Crystal record: LaPt2ZnSi (P4/nmm)

The starting structure is a guess, made by putting other elements into another crystal's structure, and relaxing or resizing it with learned potentials.

We optimised the atoms and lattice with plane-wave r2SCAN in our DFT code, keeping the symmetry. We then ran the hybrid HSE06 (our DFT code) on the result. For comparison we relaxed it with PBEsol (our DFT code) and the machine-learned potential PET-MAD-S 1.6.

Computing times, on virtual CPUs of a shared AMD EPYC server
Method | k-points | One run
r2SCAN (our DFT code) | 8×8×3 | 35 s on 1 CPU
r2SCAN (VASP) | 8×8×3 | not given
PBEsol (our DFT code) | 8×8×3 | 26 s on 1 CPU
r2SCAN+SOC (our DFT code) | 8×8×3 | 2.4 min on 2 CPUs
HSE06 (our DFT code) | 8×8×3 | 1.8 min on 6 CPUs
PET-MAD-S 1.6 | n/a | under 1 s on 1 CPU
One run is the wall time to compute the 10-atom cell from scratch, at fixed geometry with those k-points, plus any analysis of its bands, orbitals and charges, which differs between methods.

HSE06 tends to make a metal's bands too wide and its moments too large, so a GGA is often nearer to measurement. The density of states is a broadened average over interpolated bands, and can be 20% or more from the value at the Fermi level itself.

Formation energy (eV/atom): r2SCAN gives −1.051, PBEsol gives −0.977, PET-MAD-S 1.6 gives −1.082
Volume per atom (Å³): r2SCAN gives 18.82, PBEsol gives 18.37, PET-MAD-S 1.6 gives 18.67
Bulk modulus (GPa): PET-MAD-S 1.6 gives 120
Density of states at E_F (states/eV per atom): r2SCAN gives 0.69, HSE06 gives 0.58, PBEsol gives 0.74
Highest phonon at Γ (cm⁻¹): PBEsol gives 372, PET-MAD-S 1.6 gives 339

It has no band gap in r2SCAN. It has none in HSE06 either.

At 0 K, PET-MAD-S 1.6 finds no imaginary vibration in a supercell of 40 atoms.

{"space_group": "P4/nmm (No. 129, origin choice 1)", "abc_angstrom": [4.239, 4.239, 10.472], "angles": [90, 90, 90], "sites": [["Si", "2c", 0, 0.5, 0.1208], ["Zn", "2b", 0, 0, 0.5], ["La", "2c", 0.5, 0, 0.2508], ["Pt", "2a", 0, 0, 0], ["Pt", "2c", 0, 0.5, 0.3515]]}